Relaxed structures from a DFT study of a free-standing (101) film of 8 cation layers cut from tetragonal (P42/nmc) HfO2; indexed on a 3.6 × 3.6 × 5.2 Å cell, bare

They can include metastable forms, forms that only their symmetry keeps from distorting, and reference structures, such as a clean host or a free molecule. Many lattices were held, and may come from another functional. Learned potentials proposed many of the starting structures, and made any amorphous part.

A film (32 Hf and 64 O atoms), relaxed in r2SCAN+rVV10:
96
Lattice="7.1306 0 0 3.5653 6.2695 0 0 0 36.1" pbc="T T F"
O 3.56 0.259 6.992
O 7.126 0.259 6.99
O 5.351 3.685 7.175
O 8.914 3.685 7.175
Hf 3.567 4.632 7.81
Hf 7.132 4.632 7.809
Hf 1.79 1.412 7.906
Hf 5.355 1.412 7.906
O 3.569 2.312 8.484
O 7.134 2.309 8.486
O 5.344 5.801 8.713
O 8.913 5.801 8.713
O 3.565 4.432 9.876
O 7.131 4.433 9.873
O 1.788 1.648 10.11
O 5.351 1.648 10.111
Hf 3.569 2.545 10.706
Hf 7.134 2.545 10.707
Hf 5.35 5.645 10.762
Hf 8.916 5.645 10.762
O 3.567 0.253 11.342
O 7.133 0.256 11.339
O 5.351 3.758 11.594
O 8.911 3.757 11.595
O 3.568 2.359 12.787
O 7.132 2.358 12.79
O 5.349 5.882 13.07
O 8.916 5.883 13.069
Hf 3.567 0.489 13.651
Hf 7.132 0.489 13.651
Hf 5.35 3.605 13.667
Hf 8.915 3.605 13.667
O 3.567 4.464 14.256
O 7.133 4.466 14.252
O 1.787 1.735 14.531
O 5.347 1.735 14.531
O 3.567 0.316 15.714
O 7.134 0.317 15.712
O 5.351 3.856 15.994
O 8.914 3.855 15.994
Hf 1.784 1.574 16.592
Hf 5.349 1.574 16.592
Hf 3.567 4.717 16.58
Hf 7.132 4.716 16.58
O 3.567 2.433 17.177
O 7.132 2.431 17.18
O 5.348 5.974 17.46
O 8.918 5.974 17.46
O 3.567 4.552 18.641
O 7.134 4.554 18.639
O 1.785 1.825 18.922
O 5.349 1.825 18.923
Hf 3.567 2.684 19.509
Hf 7.132 2.684 19.508
Hf 5.35 5.811 19.52
Hf 8.915 5.811 19.52
O 3.567 0.401 20.108
O 7.133 0.403 20.106
O 5.352 3.942 20.387
O 8.914 3.941 20.388
O 3.57 2.523 21.569
O 7.133 2.522 21.57
O 5.35 6.062 21.848
O 8.917 6.063 21.846
Hf 3.568 0.653 22.434
Hf 7.133 0.653 22.434
Hf 5.351 3.769 22.449
Hf 8.916 3.769 22.449
O 3.567 4.644 23.032
O 7.134 4.645 23.03
O 1.787 1.9 23.313
O 5.35 1.899 23.314
O 3.569 0.5 24.507
O 7.136 0.501 24.506
O 5.352 4.004 24.76
O 8.916 4.003 24.761
Hf 3.568 4.882 25.339
Hf 7.134 4.882 25.339
Hf 1.786 1.713 25.395
Hf 5.351 1.713 25.395
O 3.569 2.61 25.99
O 7.133 2.609 25.991
O 5.352 6.094 26.227
O 8.919 6.095 26.226
O 3.571 4.726 27.389
O 7.138 4.726 27.388
O 1.786 1.947 27.616
O 5.351 1.946 27.617
Hf 3.567 2.846 28.195
Hf 7.132 2.846 28.195
Hf 5.352 5.895 28.292
Hf 8.917 5.895 28.292
O 3.569 0.572 28.926
O 7.135 0.573 28.926
O 5.356 3.998 29.11
O 8.92 3.998 29.11
